Relaxed structures from a DFT study of the etch step (*N)2(*NH)SiF + H2O(g) → (*N)(*NH)SiF(OH) + *NH (H2O breaking the Si-N back bond (to *N)) on β-Si3N4(0001) with 6.0 OH and 6.0 NH per nm²

They can include metastable forms, forms that only their symmetry keeps from distorting, and reference structures, such as a clean host or a free molecule. Many lattices were held, and may come from another functional. Learned potentials proposed many of the starting structures, and made any amorphous part.

A slab (1 F, 37 H, 60 N, 9 O and 45 Si atoms), relaxed in r2SCAN+rVV10 with the first 60 atoms held:
152
Lattice="13.1581 0 0 -6.5791 11.3953 0 0 0 25" pbc="T T F"
H 10.907 0.976 6
H 6.859 1.361 6
H 1.971 1.461 6
H 4.328 4.775 6
H 0.28 5.159 6
H 8.55 5.26 6
H -2.251 8.573 6
H 6.859 8.958 6
H 1.971 9.058 6
H 4.546 1.866 6.36
H -0.657 2.727 6.36
H 9.269 3.005 6.359
H -2.033 5.664 6.36
H 5.922 6.525 6.36
H 2.689 6.803 6.359
H 4.546 9.463 6.36
H -0.657 10.323 6.36
H -3.89 10.602 6.359
N 8.772 0 7.197
Si 10.487 0.212 7.197
Si 7.731 1.379 7.197
Si 1.52 2.207 7.197
N -0.203 2.392 7.197
N 4.609 2.426 7.197
N 8.752 2.779 7.197
N 2.193 3.798 7.197
Si 3.908 4.011 7.197
Si 1.152 5.177 7.197
Si 8.099 6.006 7.197
N -1.97 6.225 7.197
N 6.376 6.191 7.197
N 2.173 6.577 7.197
N -4.386 7.597 7.197
Si -2.672 7.809 7.197
Si 7.731 8.975 7.197
Si 1.52 9.804 7.197
N -0.203 9.989 7.197
N 4.609 10.023 7.197
N -4.406 10.375 7.197
N 4.386 0 8.649
N 10.985 1.02 8.649
N 1.97 1.372 8.649
N 6.783 1.406 8.649
Si 5.059 1.591 8.649
Si -1.152 2.42 8.649
Si 9.251 3.586 8.649
N -2.193 3.799 8.649
N 4.406 4.818 8.649
N 0.203 5.205 8.649
N 8.549 5.171 8.649
Si -1.52 5.389 8.649
Si 5.427 6.218 8.649
Si 2.672 7.384 8.649
N 4.386 7.597 8.649
N -2.173 8.617 8.649
N 1.97 8.969 8.649
N 6.782 9.003 8.649
Si 5.059 9.188 8.649
Si -1.152 10.017 8.649
Si -3.908 11.183 8.649
Si 10.491 0.191 10.09
Si 7.749 1.378 10.087
N -0.217 2.396 10.074
N 4.626 2.417 10.095
N 8.764 2.783 10.091
Si 3.912 3.994 10.092
Si 1.164 5.181 10.092
Si 8.089 6.012 10.095
N -1.958 6.209 10.1
N 6.36 6.194 10.096
N 2.185 6.585 10.095
N -4.38 7.598 10.116
Si -2.66 7.8 10.103
Si 7.747 8.995 10.097
Si 1.496 9.802 10.096
N -0.226 9.993 10.103
N 4.617 10.003 10.099
N -4.399 10.405 10.112
N 2.196 11.383 10.108
Si 1.502 2.184 10.157
N 2.195 3.792 10.179
N 10.986 0.994 11.534
N 6.819 1.402 11.537
Si 5.104 1.585 11.545
Si -1.166 2.4 11.516
Si 9.241 3.595 11.55
N 4.4 4.825 11.532
N 0.219 5.213 11.544
N 8.515 5.162 11.541
N 1.938 8.966 11.547
N 6.796 8.974 11.535
N 1.907 1.399 11.642
N 10.956 3.792 11.635
Si -1.515 5.375 11.558
Si 5.422 6.227 11.554
Si 2.664 7.404 11.552
N -2.157 8.589 11.556
Si 5.088 9.185 11.559
Si -1.177 10.012 11.57
Si -3.937 11.23 11.601
N 4.382 0.016 11.663
N 4.379 7.602 11.666
N -0.151 2.478 12.857
N 4.704 2.506 12.941
N 2.178 6.5 12.943
N -4.447 10.292 12.935
Si 10.489 0.22 13.005
Si 7.746 1.344 13.005
N 8.766 2.723 12.96
Si 4.003 4.036 12.994
Si 1.117 5.166 13
Si 8.114 5.993 13.012
N -2.002 6.231 12.971
N 6.406 6.204 12.969
Si -2.689 7.819 13.024
Si 7.731 8.923 13.005
Si 1.539 9.814 13.011
N -0.163 10.019 12.97
N 4.592 10.046 12.964
N 8.775 7.564 13.136
N 2.213 11.387 13.132
Si 1.465 2.049 13.328
N 2.244 3.782 13.374
H 4.221 1.877 13.587
H 9.54 2.641 13.62
H -0.639 2.983 13.588
H -2.491 5.613 13.622
H 2.937 6.44 13.622
H 6.125 6.944 13.617
H 4.141 9.427 13.639
H -0.473 10.721 13.644
H -3.929 10.496 13.783
F 2.755 1.17 13.942
H 8.442 4.199 14.22
O 10.945 1.076 14.324
O 6.786 1.298 14.326
H 6.081 1.963 14.28
O 4.373 4.903 14.327
O 0.193 5.123 14.341
H 5.283 5.248 14.28
O 8.626 5.15 14.313
H -0.567 5.73 14.258
H 1.833 8.044 14.282
O -2.216 8.642 14.345
O 6.75 8.843 14.313
H -1.31 8.982 14.261
O 2.072 8.982 14.315
H 6.071 9.535 14.3
H 11.902 1.164 14.437
H 2.264 3.851 14.406
O 1.002 2.035 14.991
H 0.269 2.604 15.239

A slab (1 F, 37 H, 60 N, 9 O and 45 Si atoms), relaxed in r2SCAN+rVV10 with the first 60 atoms held:
152
Lattice="13.1581 0 0 -6.5791 11.3953 0 0 0 25" pbc="T T F"
H 10.907 0.976 6
H 6.859 1.361 6
H 1.971 1.461 6
H 4.328 4.775 6
H 0.28 5.159 6
H 8.55 5.26 6
H -2.251 8.573 6
H 6.859 8.958 6
H 1.971 9.058 6
H 4.546 1.866 6.36
H -0.657 2.727 6.36
H 9.269 3.005 6.359
H -2.033 5.664 6.36
H 5.922 6.525 6.36
H 2.689 6.803 6.359
H 4.546 9.463 6.36
H -0.657 10.323 6.36
H -3.89 10.602 6.359
N 8.772 0 7.197
Si 10.487 0.212 7.197
Si 7.731 1.379 7.197
Si 1.52 2.207 7.197
N -0.203 2.392 7.197
N 4.609 2.426 7.197
N 8.752 2.779 7.197
N 2.193 3.798 7.197
Si 3.908 4.011 7.197
Si 1.152 5.177 7.197
Si 8.099 6.006 7.197
N -1.97 6.225 7.197
N 6.376 6.191 7.197
N 2.173 6.577 7.197
N -4.386 7.597 7.197
Si -2.672 7.809 7.197
Si 7.731 8.975 7.197
Si 1.52 9.804 7.197
N -0.203 9.989 7.197
N 4.609 10.023 7.197
N -4.406 10.375 7.197
N 4.386 0 8.649
N 10.985 1.02 8.649
N 1.97 1.372 8.649
N 6.783 1.406 8.649
Si 5.059 1.591 8.649
Si -1.152 2.42 8.649
Si 9.251 3.586 8.649
N -2.193 3.799 8.649
N 4.406 4.818 8.649
N 0.203 5.205 8.649
N 8.549 5.171 8.649
Si -1.52 5.389 8.649
Si 5.427 6.218 8.649
Si 2.672 7.384 8.649
N 4.386 7.597 8.649
N -2.173 8.617 8.649
N 1.97 8.969 8.649
N 6.782 9.003 8.649
Si 5.059 9.188 8.649
Si -1.152 10.017 8.649
Si -3.908 11.183 8.649
Si 10.487 0.199 10.096
Si 7.739 1.389 10.095
Si 1.51 2.214 10.09
N -0.219 2.387 10.104
N 4.611 2.411 10.097
N 8.764 2.788 10.095
N 2.192 3.804 10.118
Si 3.914 4.001 10.097
Si 1.16 5.196 10.099
Si 8.084 6.008 10.095
N -1.963 6.203 10.101
N 6.359 6.193 10.098
N 2.188 6.593 10.101
N -4.381 7.593 10.107
Si -2.663 7.792 10.098
Si 7.741 8.979 10.098
Si 1.5 9.803 10.1
N -0.224 9.997 10.1
N 4.619 10.013 10.101
N -4.4 10.39 10.1
N 2.189 11.393 10.12
N 10.957 1.018 11.55
N 1.979 1.392 11.539
N 6.791 1.428 11.543
N 4.419 4.796 11.547
N 8.519 5.17 11.543
N -2.16 8.589 11.545
N 6.803 8.987 11.543
Si 5.069 1.583 11.556
Si -1.163 2.4 11.568
Si 9.246 3.606 11.553
N 0.221 5.225 11.551
Si -1.5 5.385 11.568
Si 5.417 6.211 11.562
Si 2.67 7.407 11.567
N 1.938 8.971 11.552
Si 5.091 9.189 11.564
Si -1.17 10 11.564
Si -3.923 11.19 11.57
N -2.191 3.795 11.669
N 4.388 7.602 11.659
N -2.2 11.394 11.665
N 4.582 10.079 12.931
Si 10.45 0.213 12.989
Si 7.718 1.361 13.004
Si 1.534 2.24 12.965
N -0.15 2.365 12.953
N 4.568 2.45 12.963
N 8.747 2.735 12.957
Si 3.894 4.03 13.013
Si 1.145 5.163 13.022
Si 8.117 6.016 13.009
N -2.009 6.245 12.969
N 6.41 6.214 12.974
N 2.18 6.532 12.968
Si -2.693 7.824 13.014
Si 7.72 8.95 13.025
Si 1.534 9.804 13.021
N -0.17 10.016 12.965
N -4.443 10.334 12.952
N 8.753 0.001 13.148
N 2.195 3.805 13.142
N 8.775 7.588 13.113
H 9.523 2.668 13.612
H -2.474 5.625 13.634
H 2.944 6.454 13.641
H 6.11 6.933 13.636
H -0.485 10.713 13.64
H 4.163 1.821 13.651
H -3.802 10.425 13.735
H -0.56 2.842 13.752
H 4.489 9.499 13.758
H 8.427 4.232 14.226
H 5.268 5.219 14.223
O 10.907 1.084 14.337
O 6.758 1.342 14.327
F 2.054 1.416 14.251
H 6.052 2.006 14.265
O 4.358 4.884 14.322
O 0.181 5.132 14.336
O 8.638 5.177 14.312
H -0.553 5.764 14.259
H 1.852 8.044 14.286
O -2.233 8.675 14.327
O 6.747 8.862 14.319
H -1.313 8.976 14.258
O 2.03 8.996 14.346
H 6.6 9.719 14.805
H 12.462 0.366 15.057
H 10.301 0.926 15.073
H 0.806 0.253 15.329
O 6.543 11.217 15.523

A slab (1 F, 37 H, 60 N, 9 O and 45 Si atoms), relaxed in r2SCAN+rVV10 with the first 60 atoms held:
152
Lattice="13.1581 0 0 -6.5791 11.3953 0 0 0 25" pbc="T T F"
H 10.907 0.976 6
H 6.859 1.361 6
H 1.971 1.461 6
H 4.328 4.775 6
H 0.28 5.159 6
H 8.55 5.26 6
H -2.251 8.573 6
H 6.859 8.958 6
H 1.971 9.058 6
H 4.546 1.866 6.36
H -0.657 2.727 6.36
H 9.269 3.005 6.359
H -2.033 5.664 6.36
H 5.922 6.525 6.36
H 2.689 6.803 6.359
H 4.546 9.463 6.36
H -0.657 10.323 6.36
H -3.89 10.602 6.359
N 8.772 0 7.197
Si 10.487 0.212 7.197
Si 7.731 1.379 7.197
Si 1.52 2.207 7.197
N -0.203 2.392 7.197
N 4.609 2.426 7.197
N 8.752 2.779 7.197
N 2.193 3.798 7.197
Si 3.908 4.011 7.197
Si 1.152 5.177 7.197
Si 8.099 6.006 7.197
N -1.97 6.225 7.197
N 6.376 6.191 7.197
N 2.173 6.577 7.197
N -4.386 7.597 7.197
Si -2.672 7.809 7.197
Si 7.731 8.975 7.197
Si 1.52 9.804 7.197
N -0.203 9.989 7.197
N 4.609 10.023 7.197
N -4.406 10.375 7.197
N 4.386 0 8.649
N 10.985 1.02 8.649
N 1.97 1.372 8.649
N 6.783 1.406 8.649
Si 5.059 1.591 8.649
Si -1.152 2.42 8.649
Si 9.251 3.586 8.649
N -2.193 3.799 8.649
N 4.406 4.818 8.649
N 0.203 5.205 8.649
N 8.549 5.171 8.649
Si -1.52 5.389 8.649
Si 5.427 6.218 8.649
Si 2.672 7.384 8.649
N 4.386 7.597 8.649
N -2.173 8.617 8.649
N 1.97 8.969 8.649
N 6.782 9.003 8.649
Si 5.059 9.188 8.649
Si -1.152 10.017 8.649
Si -3.908 11.183 8.649
Si 10.488 0.198 10.098
Si 7.74 1.39 10.096
Si 1.511 2.216 10.088
N -0.216 2.392 10.097
N 4.616 2.413 10.098
N 8.766 2.79 10.098
N 2.193 3.806 10.121
Si 3.915 4 10.098
Si 1.159 5.195 10.099
Si 8.085 6.008 10.098
N -1.965 6.205 10.1
N 6.358 6.193 10.1
N 2.187 6.592 10.1
N -4.383 7.595 10.115
Si -2.663 7.795 10.1
Si 7.74 8.983 10.097
Si 1.502 9.806 10.096
N -0.223 9.994 10.1
N 4.615 10.007 10.101
N -4.397 10.389 10.099
N 2.19 11.394 10.112
N 10.981 0.998 11.549
N 1.99 1.396 11.532
N 6.799 1.428 11.545
N 8.523 5.172 11.547
N 1.944 8.973 11.546
N 6.798 9.001 11.542
Si 5.08 1.586 11.557
Si -1.165 2.395 11.556
Si 9.244 3.602 11.563
N 4.412 4.798 11.55
N 0.217 5.229 11.552
Si -1.507 5.382 11.566
Si 5.416 6.209 11.565
Si 2.667 7.407 11.562
N -2.16 8.589 11.551
Si 5.084 9.191 11.568
Si -1.166 10 11.568
Si -3.912 11.196 11.563
N 4.388 0.001 11.662
N 10.967 3.792 11.662
N 4.386 7.603 11.667
N -0.143 2.372 12.926
N -4.444 10.342 12.937
Si 10.478 0.234 13.026
Si 7.734 1.356 13.009
Si 1.537 2.229 12.963
N 4.568 2.453 12.961
N 8.751 2.737 12.968
Si 3.891 4.028 13.015
Si 1.147 5.164 13.014
Si 8.116 6.014 13.014
N -2.013 6.24 12.974
N 6.41 6.21 12.974
N 2.182 6.53 12.964
Si -2.692 7.828 13.024
Si 7.733 8.958 13.012
Si 1.54 9.818 13.011
N -0.163 10.015 12.968
N 4.586 10.058 12.977
N 8.775 0 13.12
N 8.771 7.594 13.134
N 2.189 3.803 13.157
H 9.519 2.642 13.636
H -2.503 5.621 13.624
H 2.948 6.447 13.633
H 6.116 6.936 13.631
H 4.126 9.436 13.644
H -0.477 10.715 13.642
H 4.179 1.821 13.656
H -0.524 2.842 13.743
H -3.896 10.518 13.773
F 2.051 1.403 14.241
H 8.458 4.235 14.246
H 5.258 5.21 14.248
H -0.586 5.78 14.195
O 6.759 1.312 14.32
H 6.074 1.997 14.287
O 4.343 4.885 14.328
O 0.173 5.177 14.334
O 8.647 5.186 14.317
H 1.868 8.044 14.257
O -2.223 8.665 14.338
O 6.759 8.896 14.322
H -1.305 8.973 14.272
O 2.072 8.992 14.316
H 6.054 9.562 14.275
O 10.82 1.113 14.354
H 11.707 1.359 14.645
H -0.052 3.704 15.606
O -0.264 2.779 15.82
H 0.566 2.4 16.127

A slab (1 F, 37 H, 60 N, 9 O and 45 Si atoms), relaxed in r2SCAN+rVV10 with the first 60 atoms held:
152
Lattice="13.1581 0 0 -6.5791 11.3953 0 0 0 25" pbc="T T F"
H 10.907 0.976 6
H 6.859 1.361 6
H 1.971 1.461 6
H 4.328 4.775 6
H 0.28 5.159 6
H 8.55 5.26 6
H -2.251 8.573 6
H 6.859 8.958 6
H 1.971 9.058 6
H 4.546 1.866 6.36
H -0.657 2.727 6.36
H 9.269 3.005 6.359
H -2.033 5.664 6.36
H 5.922 6.525 6.36
H 2.689 6.803 6.359
H 4.546 9.463 6.36
H -0.657 10.323 6.36
H -3.89 10.602 6.359
N 8.772 0 7.197
Si 10.487 0.212 7.197
Si 7.731 1.379 7.197
Si 1.52 2.207 7.197
N -0.203 2.392 7.197
N 4.609 2.426 7.197
N 8.752 2.779 7.197
N 2.193 3.798 7.197
Si 3.908 4.011 7.197
Si 1.152 5.177 7.197
Si 8.099 6.006 7.197
N -1.97 6.225 7.197
N 6.376 6.191 7.197
N 2.173 6.577 7.197
N -4.386 7.597 7.197
Si -2.672 7.809 7.197
Si 7.731 8.975 7.197
Si 1.52 9.804 7.197
N -0.203 9.989 7.197
N 4.609 10.023 7.197
N -4.406 10.375 7.197
N 4.386 0 8.649
N 10.985 1.02 8.649
N 1.97 1.372 8.649
N 6.783 1.406 8.649
Si 5.059 1.591 8.649
Si -1.152 2.42 8.649
Si 9.251 3.586 8.649
N -2.193 3.799 8.649
N 4.406 4.818 8.649
N 0.203 5.205 8.649
N 8.549 5.171 8.649
Si -1.52 5.389 8.649
Si 5.427 6.218 8.649
Si 2.672 7.384 8.649
N 4.386 7.597 8.649
N -2.173 8.617 8.649
N 1.97 8.969 8.649
N 6.782 9.003 8.649
Si 5.059 9.188 8.649
Si -1.152 10.017 8.649
Si -3.908 11.183 8.649
N 8.77 0.013 10.118
Si 10.492 0.21 10.102
Si 7.737 1.404 10.102
Si 1.503 2.213 10.08
N -0.221 2.402 10.108
N 4.627 2.42 10.095
N 8.776 2.797 10.108
Si 3.91 3.999 10.107
Si 1.16 5.196 10.111
Si 8.079 5.991 10.104
N -1.967 6.202 10.101
N 6.349 6.17 10.11
N 2.189 6.595 10.098
N 8.766 7.579 10.12
Si -2.671 7.79 10.095
Si 7.74 8.97 10.093
Si 1.512 9.818 10.092
N -0.213 9.985 10.096
N 4.616 10.016 10.097
N -4.371 10.345 10.08
N 2.188 3.8 10.155
N 2.061 1.305 11.399
Si 2.691 7.432 11.54
N -2.17 8.592 11.544
N 1.96 8.991 11.538
N 6.805 9.044 11.547
Si -3.859 11.142 11.526
N 10.992 1.007 11.553
N 6.789 1.451 11.551
Si 5.066 1.589 11.56
Si -1.135 2.401 11.599
Si 9.262 3.598 11.581
N 4.358 4.8 11.58
N 8.534 5.168 11.555
N 0.223 5.256 11.571
Si -1.502 5.391 11.571
Si 5.398 6.194 11.573
N 4.406 7.614 11.646
Si 5.086 9.205 11.563
Si -1.139 9.981 11.566
N -2.162 3.793 11.704
N -2.154 11.373 11.67
H 2.404 1.927 12.12
H 0.213 1.17 12.741
N 4.45 2.436 12.937
N 2.233 6.585 12.947
Si 10.449 0.245 13.024
Si 7.715 1.369 13.018
N -0.118 2.112 12.982
N 8.751 2.738 12.982
Si 8.113 6.021 13.015
N -2.048 6.249 12.96
N 6.408 6.21 12.969
Si -2.707 7.829 13.012
Si 7.725 8.974 13.019
Si 1.55 9.814 13.015
N -0.154 9.978 12.977
N 4.571 10.07 12.968
N -4.402 10.357 12.973
N 8.753 0.008 13.129
Si 3.807 4.026 13.059
Si 1.125 5.304 13.059
N 8.756 7.611 13.132
N 2.089 3.901 13.368
H 3.989 1.802 13.593
H -2.506 5.624 13.627
H 2.995 6.495 13.619
H 6.1 6.915 13.641
H 4.13 9.444 13.644
H -3.638 10.249 13.645
H -0.467 10.693 13.637
H 9.515 2.626 13.653
H 1.904 0.491 14.044
Si 1.145 2.639 14.054
H -0.661 5.968 14.13
H 11.704 1.579 14.244
H 5.295 5.151 14.216
O 10.843 1.128 14.334
O 6.711 1.317 14.304
H 5.979 1.952 14.251
H 8.462 4.255 14.267
O 4.372 4.868 14.338
O 8.645 5.208 14.324
O 0.135 5.44 14.329
H 1.889 8.069 14.308
O -2.251 8.695 14.315
O 6.749 8.93 14.323
H -1.325 8.983 14.265
O 2.099 9.015 14.327
H 6.036 9.587 14.283
O 2.122 1.382 14.385
F 0.475 3.039 15.426

A slab (1 F, 37 H, 60 N, 9 O and 45 Si atoms), relaxed in r2SCAN+rVV10 with the first 60 atoms held:
152
Lattice="13.1581 0 0 -6.5791 11.3953 0 0 0 25" pbc="T T F"
H 10.907 0.976 6
H 6.859 1.361 6
H 1.971 1.461 6
H 4.328 4.775 6
H 0.28 5.159 6
H 8.55 5.26 6
H -2.251 8.573 6
H 6.859 8.958 6
H 1.971 9.058 6
H 4.546 1.866 6.36
H -0.657 2.727 6.36
H 9.269 3.005 6.359
H -2.033 5.664 6.36
H 5.922 6.525 6.36
H 2.689 6.803 6.359
H 4.546 9.463 6.36
H -0.657 10.323 6.36
H -3.89 10.602 6.359
N 8.772 0 7.197
Si 10.487 0.212 7.197
Si 7.731 1.379 7.197
Si 1.52 2.207 7.197
N -0.203 2.392 7.197
N 4.609 2.426 7.197
N 8.752 2.779 7.197
N 2.193 3.798 7.197
Si 3.908 4.011 7.197
Si 1.152 5.177 7.197
Si 8.099 6.006 7.197
N -1.97 6.225 7.197
N 6.376 6.191 7.197
N 2.173 6.577 7.197
N -4.386 7.597 7.197
Si -2.672 7.809 7.197
Si 7.731 8.975 7.197
Si 1.52 9.804 7.197
N -0.203 9.989 7.197
N 4.609 10.023 7.197
N -4.406 10.375 7.197
N 4.386 0 8.649
N 10.985 1.02 8.649
N 1.97 1.372 8.649
N 6.783 1.406 8.649
Si 5.059 1.591 8.649
Si -1.152 2.42 8.649
Si 9.251 3.586 8.649
N -2.193 3.799 8.649
N 4.406 4.818 8.649
N 0.203 5.205 8.649
N 8.549 5.171 8.649
Si -1.52 5.389 8.649
Si 5.427 6.218 8.649
Si 2.672 7.384 8.649
N 4.386 7.597 8.649
N -2.173 8.617 8.649
N 1.97 8.969 8.649
N 6.782 9.003 8.649
Si 5.059 9.188 8.649
Si -1.152 10.017 8.649
Si -3.908 11.183 8.649
N 8.772 0.015 10.131
Si 10.495 0.217 10.109
Si 7.73 1.402 10.102
Si 1.506 2.21 10.092
N -0.221 2.415 10.119
N 4.597 2.41 10.092
N 8.767 2.793 10.101
N 2.184 3.802 10.141
Si 3.902 4 10.105
Si 1.156 5.195 10.112
Si 8.075 5.99 10.101
N -1.968 6.204 10.098
N 6.348 6.173 10.106
N 2.186 6.595 10.097
N 8.765 7.573 10.121
Si -2.674 7.791 10.092
Si 7.747 8.967 10.088
Si 1.508 9.817 10.092
N -0.215 9.99 10.095
N 4.616 10.021 10.097
N -4.337 10.312 10.066
N 1.933 1.261 11.433
N 6.773 1.454 11.547
Si 2.686 7.429 11.539
N -2.171 8.589 11.544
N 1.948 8.988 11.541
N 6.806 9.044 11.541
Si -3.881 11.143 11.521
N 10.994 1.014 11.581
Si 5.043 1.595 11.563
Si -1.125 2.42 11.609
Si 9.252 3.603 11.565
N 4.367 4.795 11.572
N 8.519 5.167 11.554
N 0.219 5.26 11.572
Si -1.507 5.388 11.566
Si 5.396 6.19 11.567
N 4.403 7.61 11.636
Si 5.089 9.194 11.552
Si -1.16 9.99 11.554
N -2.179 11.382 11.641
N -2.185 3.797 11.668
H 1.167 1.279 12.105
Si 10.427 0.206 12.998
Si 7.697 1.372 13.01
N 4.466 2.425 12.957
N 8.747 2.731 12.967
Si 3.818 4.014 13.048
Si 8.107 6.022 13.012
N -2.054 6.242 12.957
N 6.404 6.216 12.963
N 2.232 6.59 12.95
Si -2.708 7.824 13.011
Si 7.724 8.972 13.015
Si 1.518 9.806 13.011
N -0.181 9.996 12.97
N 4.548 10.04 12.962
N -4.405 10.35 12.965
N 8.733 0.001 13.141
N -0.177 2.302 13.053
Si 1.125 5.299 13.062
N 8.754 7.608 13.137
N 2.111 3.914 13.35
H 3.874 1.8 13.516
H 9.512 2.661 13.636
H -2.504 5.616 13.627
H 3.008 6.468 13.601
H 6.091 6.916 13.637
H 4.081 9.399 13.607
H -3.64 10.257 13.637
H -0.488 10.713 13.629
H -0.865 1.986 13.752
H 1.913 0.497 14.006
Si 1.198 2.647 14.036
H -0.652 5.976 14.14
H 5.916 1.908 14.182
H 5.309 5.144 14.203
H 6.015 9.585 14.233
O 10.905 1.079 14.321
O 6.701 1.338 14.301
H 8.417 4.25 14.255
O 4.382 4.873 14.321
O 8.626 5.197 14.322
O 0.152 5.464 14.344
H 1.896 8.051 14.271
O -2.25 8.686 14.317
O 6.735 8.937 14.311
H -1.327 8.985 14.256
O 2.062 9.007 14.327
O 2.154 1.371 14.37
H 10.512 0.834 15.165
F 0.584 3.012 15.453

A slab (1 F, 37 H, 60 N, 9 O and 45 Si atoms), relaxed in r2SCAN+rVV10 with the first 60 atoms held:
152
Lattice="13.1581 0 0 -6.5791 11.3953 0 0 0 25" pbc="T T F"
H 10.907 0.976 6
H 6.859 1.361 6
H 1.971 1.461 6
H 4.328 4.775 6
H 0.28 5.159 6
H 8.55 5.26 6
H -2.251 8.573 6
H 6.859 8.958 6
H 1.971 9.058 6
H 4.546 1.866 6.36
H -0.657 2.727 6.36
H 9.269 3.005 6.359
H -2.033 5.664 6.36
H 5.922 6.525 6.36
H 2.689 6.803 6.359
H 4.546 9.463 6.36
H -0.657 10.323 6.36
H -3.89 10.602 6.359
N 8.772 0 7.197
Si 10.487 0.212 7.197
Si 7.731 1.379 7.197
Si 1.52 2.207 7.197
N -0.203 2.392 7.197
N 4.609 2.426 7.197
N 8.752 2.779 7.197
N 2.193 3.798 7.197
Si 3.908 4.011 7.197
Si 1.152 5.177 7.197
Si 8.099 6.006 7.197
N -1.97 6.225 7.197
N 6.376 6.191 7.197
N 2.173 6.577 7.197
N -4.386 7.597 7.197
Si -2.672 7.809 7.197
Si 7.731 8.975 7.197
Si 1.52 9.804 7.197
N -0.203 9.989 7.197
N 4.609 10.023 7.197
N -4.406 10.375 7.197
N 4.386 0 8.649
N 10.985 1.02 8.649
N 1.97 1.372 8.649
N 6.783 1.406 8.649
Si 5.059 1.591 8.649
Si -1.152 2.42 8.649
Si 9.251 3.586 8.649
N -2.193 3.799 8.649
N 4.406 4.818 8.649
N 0.203 5.205 8.649
N 8.549 5.171 8.649
Si -1.52 5.389 8.649
Si 5.427 6.218 8.649
Si 2.672 7.384 8.649
N 4.386 7.597 8.649
N -2.173 8.617 8.649
N 1.97 8.969 8.649
N 6.782 9.003 8.649
Si 5.059 9.188 8.649
Si -1.152 10.017 8.649
Si -3.908 11.183 8.649
N 8.773 0.016 10.127
Si 10.494 0.215 10.107
Si 7.733 1.404 10.104
Si 1.509 2.209 10.092
N -0.218 2.41 10.117
N 4.599 2.406 10.096
N 8.769 2.795 10.102
N 2.191 3.798 10.138
Si 3.907 3.997 10.103
Si 1.157 5.188 10.111
Si 8.075 5.987 10.104
N -1.964 6.215 10.1
N 6.348 6.173 10.106
N 2.182 6.592 10.098
N 8.759 7.571 10.118
Si -2.683 7.799 10.092
Si 7.742 8.964 10.086
Si 1.514 9.818 10.092
N -0.212 9.986 10.095
N 4.616 10.019 10.097
N -4.348 10.315 10.062
N 1.921 1.259 11.446
Si 2.678 7.426 11.542
N -2.23 8.633 11.537
N 1.982 9 11.533
N 6.799 9.041 11.539
Si -3.873 11.14 11.509
N 11 1.011 11.577
N 6.781 1.448 11.551
Si 5.057 1.59 11.566
Si -1.133 2.424 11.597
Si 9.257 3.604 11.568
N 4.374 4.791 11.57
N 0.221 5.226 11.572
N 8.524 5.167 11.557
Si -1.506 5.399 11.569
Si 5.403 6.19 11.569
N 4.397 7.601 11.647
Si 5.08 9.188 11.552
Si -1.158 9.989 11.553
N -2.179 11.386 11.634
N -2.18 3.801 11.659
H 1.089 1.177 12.032
N -2.017 6.293 12.92
N -0.163 9.942 12.925
Si 10.432 0.204 12.995
Si 7.699 1.36 13.022
N -0.186 2.299 13.048
N 4.485 2.423 12.961
N 8.755 2.721 12.959
Si 3.836 4.008 13.039
Si 1.122 5.271 13.049
Si 8.124 6.012 13.023
N 6.413 6.214 12.96
N 2.198 6.585 12.952
Si -2.703 7.828 12.993
Si 7.719 8.968 13.006
Si 1.516 9.802 13.007
N 4.557 10.037 12.967
N -4.411 10.355 12.957
N 8.752 7.608 13.144
N 2.164 11.39 13.142
N 2.128 3.887 13.319
H 3.924 1.79 13.538
H 9.509 2.678 13.641
H 2.968 6.486 13.614
H 6.1 6.914 13.633
H 4.074 9.401 13.605
H -3.625 10.247 13.6
H -0.873 2.004 13.755
H -1.796 5.835 13.798
H -0.643 10.137 13.797
H 1.938 0.454 13.955
Si 1.232 2.594 13.963
H 5.952 1.936 14.212
H 5.301 5.157 14.2
H 6.01 9.585 14.216
O 10.914 1.066 14.329
O 6.74 1.376 14.335
H 8.384 4.247 14.279
O 4.378 4.872 14.32
O 0.12 5.43 14.335
H 1.826 8.069 14.304
O -2.235 8.729 14.298
O 2.057 9.012 14.333
O 6.743 8.952 14.315
O 2.124 1.314 14.395
O 8.582 5.194 14.356
H 10.45 0.849 15.144
H 0.269 4.798 15.052
H -2.708 8.502 15.106
F 0.643 3.062 15.399
